Relaxed surfaces of IrOsTeSSeSb (P21)

Miller indices refer to the conventional cell with roughly a = 6.1 Å, b = 6.1 Å, c = 6.1 Å, beta = 88.5°. A slab's termination, or an adsorbate's site, needn't be the most stable one. Unless it was free, the lattice is the bulk crystal's, which may come from another functional.

A (001) slab (4 Ir, 4 Os, 4 S, 4 Sb, 4 Se and 4 Te atoms), relaxed in r2SCAN+rVV10:
24
Lattice="6.1311 0 0 0 6.1372 0 0 0 25.0994" pbc="T T F"
Se 5.374 0.744 7.131
S 2.254 2.198 7.367
Ir 3.131 0.11 7.984
Os 0.142 2.884 8.047
Te 3.88 3.794 8.598
Sb 0.792 5.345 8.612
Sb 3.892 0.79 10.309
Te 0.817 2.347 10.357
Os 3.146 3.141 11.112
Ir 0.056 6.082 11.058
S 5.434 3.851 11.796
Se 2.386 5.431 11.781
Se 5.451 0.864 13.319
S 2.369 2.444 13.303
Ir 3.122 0.213 14.041
Os 0.081 3.155 13.987
Te 3.883 3.948 14.742
Sb 0.826 5.505 14.791
Sb 3.858 0.95 16.487
Te 0.814 2.501 16.501
Ir 0.066 0.048 17.116
Os 3.207 3.411 17.053
S 5.319 4.097 17.733
Se 2.308 5.551 17.969

A (010) slab (4 Ir, 4 Os, 4 S, 4 Sb, 4 Se and 4 Te atoms), relaxed in r2SCAN+rVV10 with the first 12 atoms held:
24
Lattice="6.1158 0 0 -0.1584 6.1352 0 0 0 25.079" pbc="T T F"
S 2.234 2.347 10.256
Se 3.674 5.371 10.26
Ir 1.581 0.077 10.998
Os 4.411 3.092 11.024
Sb 5.298 0.758 11.748
Te 0.706 3.816 11.758
Se 2.284 0.764 13.326
S 3.724 3.789 13.321
Os 1.546 3.043 14.089
Ir 4.376 6.058 14.063
Te 5.251 2.319 14.823
Sb 0.66 5.377 14.814
Se 2.279 0.783 7.17
S 3.61 3.865 7.401
Ir 4.28 5.993 8.045
Os 1.642 2.957 8.158
Te 5.262 2.281 8.632
Sb 0.646 5.345 8.634
S 2.228 2.401 16.399
Se 3.664 5.445 16.455
Ir 1.519 0.18 17.035
Os 4.403 3.121 16.985
Te 0.622 3.986 17.915
Sb 5.276 0.897 18.024

A (100) slab (4 Ir, 4 Os, 4 S, 4 Sb, 4 Se and 4 Te atoms), relaxed in r2SCAN+rVV10 with the first 12 atoms held:
24
Lattice="6.1158 0 0 0 6.1311 0 0 0 25.0956" pbc="T T F"
Sb 5.298 0.795 10.248
Se 2.284 2.373 10.242
Ir 1.581 0.045 10.929
Ir 4.535 3.11 11.083
Sb 0.818 3.86 11.764
Se 3.832 5.438 11.77
Te 0.865 0.805 13.325
S 3.882 2.368 13.352
Os 4.57 0.071 14.049
Os 1.705 3.136 14.098
Te 5.41 3.87 14.822
S 2.392 5.434 14.795
Te 0.683 0.809 7.136
S 3.682 2.273 7.382
Os 4.42 0.121 8.009
Os 1.628 3.091 8.074
Te 5.287 3.868 8.604
S 2.261 5.411 8.628
Sb 5.449 0.778 16.44
Se 2.4 2.367 16.455
Ir 1.768 6.072 16.879
Ir 4.683 3.173 17.068
Se 3.896 5.387 17.919
Sb 0.853 3.905 17.981

A (102) slab (8 Ir, 8 Os, 8 S, 8 Sb, 8 Se and 8 Te atoms), relaxed in r2SCAN+rVV10:
48
Lattice="6.1311 0 0 0 13.5717 0 0 0 25.2438" pbc="T T F"
Sb 4.042 2.911 8.031
Te 3.826 6.418 8.009
Se 4.943 9.877 7.989
S 5.72 13.238 8.112
S 1.853 10.9 8.403
Ir 2.79 8.732 8.511
Os 3.728 12.151 8.532
Ir 0.158 1.821 8.653
Sb 0.396 7.635 8.746
Se 2.604 0.819 8.845
Te 0.921 4.348 8.854
Os 6.102 11.527 9.688
Os 3.238 4.624 9.934
Se 5.473 1.714 10.901
S 5.459 4.99 10.871
Sb 3.767 8.376 10.869
Te 3.886 11.941 11.018
Ir 6.104 7.31 11.242
Ir 3.145 0.835 11.322
Sb 0.841 13.21 11.485
S 2.398 3.11 11.598
Se 2.324 6.377 11.565
Te 0.758 9.788 11.593
Os 0.033 3.455 12.544
Os 3.098 10.117 12.699
S 5.464 10.462 13.646
Te 3.824 3.783 13.65
Se 5.389 7.194 13.679
Sb 3.907 0.362 13.759
Ir 0.079 12.737 13.921
Ir 3.038 6.261 14.002
Te 0.82 1.63 14.226
Se 2.407 11.858 14.343
Sb 0.702 5.195 14.375
S 2.394 8.582 14.373
Os 0.172 8.948 15.31
Os 3.036 2.045 15.556
Te 3.986 9.224 16.39
Se 5.67 12.753 16.399
Sb 3.461 5.937 16.497
Ir 3.224 11.751 16.591
Os 0.663 1.42 16.712
Ir 5.855 4.84 16.733
S 4.919 2.671 16.841
S 2.654 0.333 17.132
Te 0.761 7.154 17.235
Sb 0.977 10.661 17.212
Se 1.877 3.694 17.255
